Relaxed structures: amorphous Ta62Te38 oxide

A learned potential made each cell by melting and quenching, and DFT then relaxed it at 0 K.

A cell of the glass, with its volume free (O67Ta18Te11), relaxed in r2SCAN+rVV10:
96
Lattice="11.2097 0 0 0 11.2097 0 0 0 11.2097" pbc="T T T"
O 9.499 2.225 0.011
O 4.182 2.573 0.196
Te 11.105 5.977 0.238
O 9.308 6.492 0.351
Te 2.626 9.556 0.409
Ta 10.487 9.737 0.35
O 3.857 11.058 0.54
O 1.213 10.807 0.628
O 2.137 4.373 0.697
O 0.625 8.487 0.738
O 6.755 1.528 0.798
Ta 7.704 7.602 0.764
Te 6.181 4.276 1.324
O 4.42 5.417 1.439
O 6.872 6.02 1.397
O 8.978 8.987 1.489
O 9.848 0.017 1.585
Ta 8.662 1.609 1.674
O 8.068 3.7 1.73
O 6.242 8.677 1.666
O 10.911 4.876 1.77
O 3.024 9.154 2.196
O 2.149 6.694 2.272
Te 2.877 4.952 2.358
O 9.824 2.405 2.828
O 7.762 0.315 2.859
Ta 9.448 4.477 2.971
O 5.798 3.824 3.146
Te 5.804 9.783 3.096
O 8.862 6.165 3.415
Ta 9.195 10.235 3.398
O 11.096 10.664 3.673
Ta 2.697 8.018 3.772
O 4.666 8.568 4.117
O 7.333 9.325 4.066
O 6.528 6.763 4.205
O 9.56 8.508 4.153
O 8.204 3.655 4.406
O 3.547 6.388 4.393
O 10.625 4.299 4.504
O 2.139 9.681 4.643
O 1.077 7.272 4.694
Ta 6.358 3.597 5.035
Ta 8.171 7.429 5.054
O 9.06 11.046 5.153
O 5.514 1.997 5.429
Te 1.254 5.487 5.371
Te 0.471 10.093 5.426
Ta 5.184 6.981 5.572
O 5.372 5.024 5.659
O 8.423 5.792 5.953
Ta 9.371 4.118 6.082
O 0.901 0.582 6.234
O 9.739 2.22 6.286
O 3.648 8.235 6.35
O 6.636 7.931 6.352
O 10.903 5.552 6.47
O 7.461 3.594 6.728
O 9.287 8.05 6.725
O 6.982 0.521 6.912
Ta 8.851 0.638 6.872
O 3.366 1.432 6.937
O 1.175 3.529 7.122
O 1.931 6.038 7.09
Ta 5.247 1.343 7.347
O 4.641 6.332 7.545
Ta 1.649 1.746 7.618
O 0.849 8.937 7.633
O 5.136 3.341 7.737
O 9.746 10.474 7.765
O 4.875 10.701 7.871
O 9.766 4.233 8.046
Te 3.211 7.503 8.032
Ta 10.34 8.596 8.144
Te 6.221 4.717 8.369
Ta 0.436 5.076 8.368
O 8.581 1.599 8.637
O 10.964 6.765 8.806
Te 6.09 9.494 8.793
O 11.181 2.243 8.983
O 1.712 0.425 9.132
O 2.695 2.736 9.149
O 4.547 8.486 9.214
O 5.57 1.536 9.274
Ta 9.193 3.036 9.536
O 2.014 5.222 9.486
O 7.492 3.913 9.702
O 4.927 4.859 9.874
O 9.815 8.849 10.037
O 10.756 4.517 10.229
O 10.549 0.012 10.288
Ta 3.305 3.974 10.324
O 7.123 7.872 10.319
O 6.083 10.459 10.405
Te 0.707 1.27 10.524
Ta 5.284 0.981 11.015

A cell of the glass, with its volume free (O67Ta18Te11), relaxed in r2SCAN+rVV10:
96
Lattice="11.3036 0 0 0 11.3036 0 0 0 11.3036" pbc="T T T"
Te 4.65 1.991 0.095
O 6.409 1.197 0.239
O 0.341 1.904 0.243
O 5.104 7.742 0.26
O 2.328 8.084 0.366
Ta 6.701 6.786 0.531
O 4.836 10.389 0.48
Ta 9.84 2.741 0.594
Te 10.35 6.111 0.556
O 0.281 10.421 0.809
Ta 9.73 10.388 0.839
O 8.563 6.023 1.049
Ta 3.712 8.826 1.138
O 9.554 0.884 1.257
O 7.621 10.377 1.393
O 4.943 3.206 1.546
Ta 1.557 0.351 1.562
O 8.268 3.067 1.615
O 5.903 5.652 1.913
O 9.726 8.754 1.888
O 2.662 10.304 2.093
O 10.601 3.576 2.207
O 7.171 7.851 2.266
O 2.736 1.829 2.366
O 4.165 8.23 2.88
Ta 3.814 3.101 3.119
O 2.648 4.577 3.106
O 0.428 0.618 3.163
Ta 8.429 8.8 3.315
Ta 9.037 3.449 3.375
Te 6.57 5.807 3.703
O 4.842 10.879 3.719
O 7.241 3.872 3.816
Te 6.486 0.465 3.896
O 9.532 10.435 3.934
O 5.15 2.017 4.161
O 1.942 7.009 4.191
O 6.937 9.774 4.151
O 9.314 1.881 4.349
O 4.96 4.957 4.315
O 9.619 5.01 4.39
Ta 4.949 8.991 4.475
O 8.89 7.568 4.57
Te 1.397 8.88 4.59
Ta 10.645 0.457 4.727
O 5.724 7.357 4.82
Ta 2.598 5.414 4.871
O 3.497 3.436 5.223
O 3.157 9.144 5.245
O 0.993 4.8 5.512
O 0.966 10.765 5.513
O 6.783 0.603 5.799
O 0.245 2.011 5.801
Te 5.377 3.322 5.897
Te 9.413 6.013 5.991
O 0.624 8.395 6.23
O 7.607 5.529 6.342
O 5.444 9.664 6.296
O 3.359 6.244 6.472
O 10.086 11.109 6.57
Ta 0.419 3.455 6.901
O 10.058 4.383 6.994
Te 3.408 0.08 7.227
O 4.6 2.2 7.258
Ta 0.215 10.148 7.391
Ta 6.544 10.73 7.396
O 2.225 3.814 7.497
O 5.221 4.544 7.52
O 2.243 10.041 7.824
O 5.527 7.065 8.106
Te 3.659 6.955 8.192
O 7.673 9.477 8.169
Ta 6.84 5.565 8.336
O 10.448 8.865 8.256
O 7.318 0.964 8.399
Te 8.696 2.254 8.372
O 8.31 6.802 8.434
O 4.904 10.99 8.422
O 2.752 1.344 8.485
O 7.627 3.785 8.512
Ta 3.666 3.46 8.638
O 0.173 2.722 8.659
O 0.341 0.088 8.893
O 3.528 5.392 9.212
Ta 8.927 8.393 9.342
Ta 1.227 1.517 9.86
O 5.171 3.028 9.946
O 2.532 3.034 10.142
O 9.028 2.12 10.186
O 6.615 5.681 10.219
O 10.178 7.266 10.389
O 9.281 10.133 10.366
O 7.613 8.192 10.773
O 10.229 4.466 10.929
O 2.323 0.453 11.073
Te 6.585 10.601 11.147

A cell of the glass, with its volume free (O67Ta18Te11), relaxed in r2SCAN+rVV10:
96
Lattice="11.2772 0 0 0 11.2772 0 0 0 11.2772" pbc="T T T"
Te 5.076 9.762 0.041
O 4.505 7.903 0.155
Ta 3.896 6.131 0.389
O 8.794 2.283 0.473
O 7.735 6.225 0.505
O 9.687 8.175 0.533
Te 1.872 0.573 0.568
O 1.155 8.217 0.575
O 0.347 1.684 0.691
Te 8.123 4.173 0.695
O 6.881 8.845 0.716
O 2.249 5.998 1.2
O 9.807 4.657 1.311
O 3.102 1.688 1.507
O 9.603 11.05 1.55
O 4.332 10.352 1.658
O 4.746 5.686 1.993
O 1.747 10.953 2.253
Ta 1.11 7.478 2.372
Te 11.009 3.955 2.933
O 0.242 5.955 3.034
Te 6.891 7.576 3.034
O 8.406 8.771 3.043
O 11.18 8.791 2.981
Ta 3.446 0.416 3.075
Ta 9.733 10.06 3.079
O 10.172 2.047 3.182
O 4.96 1.507 3.309
O 2.674 7.793 3.272
O 7.412 2.249 3.51
Te 3.746 5.636 3.802
O 5.935 9.053 3.818
O 9.446 4.368 4.011
O 8.526 11.181 4.141
O 2.286 1.477 4.305
O 4.424 3.935 4.255
O 5.242 6.712 4.267
O 7.86 6.723 4.426
Te 8.892 1.711 4.538
O 3.982 10.543 4.527
O 10.966 10.836 4.538
Ta 5.799 2.554 4.678
O 0.686 3.753 4.713
Te 4.418 8.723 4.992
O 6.895 4.096 5.173
Ta 8.417 5.197 5.419
Te 2.168 2.908 5.517
O 3.438 6.11 5.838
O 6.686 1.325 5.884
O 10.137 6.001 5.991
O 4.423 2.067 6.141
O 11.179 8.411 6.063
Ta 0.009 10.269 6.242
O 5.689 8.748 6.436
O 1.752 10.563 6.627
O 0.989 2.073 6.846
O 7.322 6.119 6.927
O 8.746 4.061 7.128
O 8.206 8.75 7.17
Ta 5.379 0.853 7.349
O 1.213 6.299 7.373
Te 10.79 7.048 7.37
O 4.19 10.741 7.523
O 9.954 10.894 7.456
Ta 3.177 6.391 7.634
O 3.015 8.294 7.631
Ta 6.617 7.743 7.784
O 3.475 4.382 7.875
O 6.974 11.275 8.004
O 4.992 6.772 8.297
Ta 2.558 9.991 8.441
Ta 8.442 10.194 8.449
Ta 7.717 4.796 8.487
O 6.089 3.98 8.586
Ta 0.961 2.173 8.767
O 1.791 0.474 8.937
O 0.484 4.146 8.876
O 0.831 9.07 8.853
O 4.907 1.745 8.956
O 7.747 6.636 9.228
Ta 4.232 3.506 9.3
O 6.863 8.913 9.361
O 10.634 1.678 9.508
O 9.419 8.758 9.498
O 2.594 5.99 9.835
O 2.501 2.815 9.856
O 11.123 6.643 9.94
O 8.561 4.236 10.109
O 3.398 9.838 10.126
O 8.671 11.192 10.118
Te 0.893 5.182 10.404
Ta 11.152 8.742 10.557
O 4.647 4.553 10.824
Ta 8.063 7.85 10.878
O 11.226 10.559 10.939
Ta 9.88 0.881 11.215

A cell of the glass, with its volume free (O67Ta18Te11), relaxed in r2SCAN+rVV10:
96
Lattice="11.1802 0 0 0 11.1802 0 0 0 11.1802" pbc="T T T"
O 5.967 2.783 0.024
O 4.865 9.622 0.027
O 10.269 8.374 0.16
O 7.91 1.118 0.569
O 8.765 3.458 0.63
Ta 1.437 0.945 0.768
O 3.681 3.677 0.948
O 7.596 7.814 1.02
O 10.623 0.962 1.144
O 0.655 4.923 1.142
O 2.735 8.122 1.1
O 5.013 7.156 1.234
O 3.139 0.206 1.435
Te 7.222 2.768 1.456
Te 4.846 10.67 1.548
O 9.442 6.002 1.659
Te 9.366 7.884 1.707
O 6.717 4.836 1.809
O 1.663 2.534 1.907
Ta 6.55 6.61 2.247
O 3.047 5.722 2.587
Ta 2.969 3.856 2.711
Ta 3.559 7.572 2.746
Ta 10.72 4.97 2.768
O 4.462 9.365 2.84
O 1.069 0.357 2.901
O 10.352 3.085 2.89
Te 10.497 10.586 3.269
O 0.217 6.723 3.369
O 4.681 3.556 3.614
O 5.189 6.8 3.605
O 7.728 7.32 3.597
Ta 0.629 2.163 3.744
O 1.214 4.249 3.652
O 2.682 2.267 4.07
O 8.718 9.793 4.066
O 2.462 7.786 4.289
O 10.329 0.89 4.391
O 9.565 5.056 4.391
O 0.267 9.477 4.501
O 4.27 0.356 4.907
Ta 0.649 7.661 4.959
Ta 4.367 2.369 5.119
Ta 8.019 8.482 5.17
O 6.087 9.116 5.212
O 9.78 7.601 5.4
O 0.619 2.697 5.58
O 2.938 5.054 5.684
O 6.094 1.883 5.788
Te 4.651 5.863 5.867
O 5.387 4.126 6.127
O 0.344 5.958 6.057
Ta 9.358 5.617 6.171
O 7.613 6.577 6.198
Te 5.057 10.368 6.205
O 3.553 9.248 6.401
O 3.213 2.687 6.632
Ta 1.531 3.99 6.701
O 8.327 9.768 6.696
O 8.308 3.884 6.802
O 1.277 8.075 6.853
O 10.656 4.218 7.236
Te 9.598 2.524 7.485
Ta 6.414 2.87 7.515
O 4.913 6.409 7.702
O 9.74 6.62 7.844
O 3.011 0.073 7.909
O 7.805 1.654 7.893
Ta 2.22 9.449 7.92
O 1.858 5.37 8.054
O 1.457 2.776 8.234
Ta 0.383 6.571 8.229
O 6.456 8.584 8.18
O 5.095 1.79 8.308
O 0.597 10.376 8.363
Te 7.732 9.973 8.454
Ta 3.128 1.852 8.65
Te 6.656 6.582 8.553
O 6.335 4.367 8.732
O 9.107 8.935 9.144
O 3.301 8.696 9.226
O 9.51 2.895 9.308
O 0.775 8.103 9.292
O 3.751 3.546 9.488
O 11.099 5.492 9.824
O 9.756 0.153 9.899
Ta 10.832 9.686 9.93
O 5.69 7.003 10.095
O 2.514 1.315 10.352
Te 1.176 4.335 10.621
O 3.233 6.042 10.568
Te 4.822 4.391 10.744
Ta 3.944 7.738 10.787
O 0.298 2.598 10.881
Ta 9.573 1.776 10.956
O 0.884 10.42 11.169

A cell of the glass, with its volume free (O67Ta18Te11), relaxed in r2SCAN+rVV10:
96
Lattice="11.386 0 0 0 11.386 0 0 0 11.386" pbc="T T T"
O 10.127 0.983 0.028
O 5.638 1.464 0.16
O 4.984 7.933 0.231
Ta 6.303 9.37 0.28
O 3.115 0.291 0.441
Ta 11.302 2.719 0.41
O 0.647 4.519 0.703
Te 3.119 8.116 0.679
O 10.257 9.731 0.724
O 7.528 11.078 0.772
O 8.333 4.53 1.01
O 2.771 6.295 1.05
O 1.922 2.557 1.481
O 4.315 4.14 1.622
Ta 2.346 4.48 1.595
O 5.26 10.439 1.608
O 0.801 0.151 1.816
Ta 6.245 0.827 1.987
O 6.934 8.598 2.021
O 10.278 2.692 2.078
O 7.58 2.106 2.174
Ta 2.699 0.865 2.306
Te 5.51 5.457 2.322
Te 11.014 10.181 2.396
O 0.937 8.788 2.469
O 4.524 1.454 2.616
O 3.618 8.198 2.609
Ta 8.72 3.656 2.694
O 6.811 4.458 3.167
O 2.987 10.647 3.159
O 2.056 4.704 3.362
Te 5.883 9.403 3.403
O 10.014 4.898 3.497
O 6.785 11.103 3.534
O 9.591 7.517 3.568
O 4.545 5.677 3.933
Te 11.087 6.382 3.896
O 1.94 1.612 4.038
Ta 2.364 8.964 3.988
O 10.643 0.657 4.382
O 8.467 3.044 4.498
O 2.111 7.191 4.589
O 7.041 8.47 4.719
Te 0.331 2.142 4.821
O 0.933 9.936 4.861
Ta 3.005 5.448 5.116
O 9.564 9.457 5.216
O 8.092 5.862 5.312
Ta 8.611 7.676 5.306
O 3.758 9.379 5.36
O 1.129 5.015 5.655
O 10.613 6.698 5.755
Ta 10.747 10.646 5.877
O 3.616 3.805 5.972
Ta 8.171 4.051 6.046
O 0.596 1.205 6.472
O 3.613 6.468 6.536
O 9.887 4.157 6.695
O 7.6 2.269 6.77
O 9.391 0.16 6.921
Te 4.382 2.264 6.867
O 6.595 4.666 7.023
O 8.447 7.965 7.235
Ta 4.075 9.679 7.182
Ta 0.11 5.394 7.268
O 11.373 9.516 7.319
O 4.6 0.002 7.587
O 2.804 2.018 7.832
O 0.783 3.825 8.05
O 1.476 6.483 8.028
O 4.926 8.248 8.026
O 2.496 9.081 7.954
Ta 8.692 1.48 8.081
Ta 3.328 7.043 8.417
Ta 0.967 1.963 8.483
O 5.142 2.957 8.461
O 10.133 6.14 8.463
O 10.441 1.912 8.569
O 1.276 -0.001 8.908
Ta 6.118 4.673 8.851
O 7.993 3.345 9.028
O 4.481 5.612 8.973
Te 8.813 7.38 8.985
O 7.349 6.239 9.133
Te 0.594 9.67 9.074
O 8.034 0.477 9.515
O 10.177 10.19 9.484
O 2.842 7.516 10.151
O 1.134 2.248 10.332
O 5.152 10.383 10.364
Te 4.332 0.695 10.45
O 7.821 9.163 10.596
O 6.387 4.238 10.719
O 9.999 3.55 10.765
Ta 9.104 10.9 10.943
Te 8.017 3.186 10.979

A cell of the glass, with its volume free (O67Ta18Te11), relaxed in r2SCAN+rVV10:
96
Lattice="11.2002 0 0 0 11.2002 0 0 0 11.2002" pbc="T T T"
Te 5.862 0.424 0.076
O 8.396 4.747 0.055
Te 0.96 10.191 0.073
Te 4.425 8.451 0.271
O 7.827 10.923 0.622
O 1.183 0.738 0.705
O 6.371 2.213 0.704
Ta 0.411 5.928 0.845
O 6.151 7.286 0.918
Ta 9.499 3.385 0.986
O 2.908 9.625 1.028
O 2.002 5.293 1.303
O 6.194 4.609 1.504
O 0.211 7.644 1.757
O 10.298 5.144 2.035
O 4.981 9.035 2.074
O 10.193 11.046 2.128
O 10.611 2.442 2.178
O 8.373 8.831 2.18
Te 4.017 5.633 2.401
Ta 8.38 10.799 2.445
Ta 6.477 2.902 2.489
O 3.078 7.283 2.452
O 8.348 3.763 2.599
Ta 0.628 1.048 2.666
O 7.894 6.496 2.657
O 7.54 1.262 2.767
Ta 6.688 8.092 2.791
O 2.027 2.283 2.904
O 1.463 10.427 2.898
Ta 2.843 9.124 3.003
O 4.694 2.77 3.07
Te 10.891 8.475 3.409
O 5.403 6.582 3.461
Ta 8.982 5.358 3.615
O 6.758 10.02 3.566
O 3.301 4.879 3.96
O 1.416 8.188 4.122
O 10.197 6.889 4.152
Ta 3.178 2.798 4.399
O 3.824 9.689 4.435
O 0.038 0.905 4.477
O 6.932 2.947 4.562
O 9.012 10.609 4.638
O 6.988 8.018 4.795
O 10.293 4.414 4.882
Te 0.834 5.169 4.862
O 2.972 0.998 5.033
O 7.778 5.536 5.099
O 5.595 0.534 5.17
O 1.694 3.586 5.477
Ta 7.001 10.13 5.564
O 4.503 2.965 5.749
Te 6.198 6.433 5.699
Te 9.812 0.759 5.792
Ta 3.965 10.873 6.019
Ta 6.228 2.199 6.055
O 7.637 0.595 6.316
O 0.83 6.126 6.479
O 5.417 9.617 6.5
O 6.18 4.537 6.711
O 10.854 10.717 6.814
O 8.031 9.172 6.912
O 2.528 10.119 7.008
O 7.079 6.771 7.394
O 4.383 1.011 7.482
O 7.314 2.622 7.658
Te 7.661 4.452 7.906
Ta 1.04 10.405 8.142
O 9.834 7.046 8.186
O 0.825 8.468 8.196
O 1.726 1.106 8.282
O 9.302 1.086 8.348
O 4.085 3.677 8.424
Ta 0.571 6.598 8.365
O 0.015 4.592 8.463
Ta 8.293 8.048 8.456
Te 4.269 5.532 8.685
Ta 3.386 1.931 8.848
O 2.463 6.063 8.779
O 6.507 4.572 9.391
Te 0.274 3.059 9.479
O 8.677 9.576 9.485
O 6.888 0.672 9.704
O 2.15 10.134 9.81
O 10.945 10.866 9.815
Ta 8.831 0.299 9.852
O 2.079 3.172 9.852
O 7.496 7.028 9.909
O 4.258 1.263 10.3
O 0.379 6.663 10.312
O 5.391 9.617 10.422
O 4.694 5.723 10.522
O 9.275 1.93 11.019
O 11.055 4.066 11.127
Ta 6.734 5.656 11.096
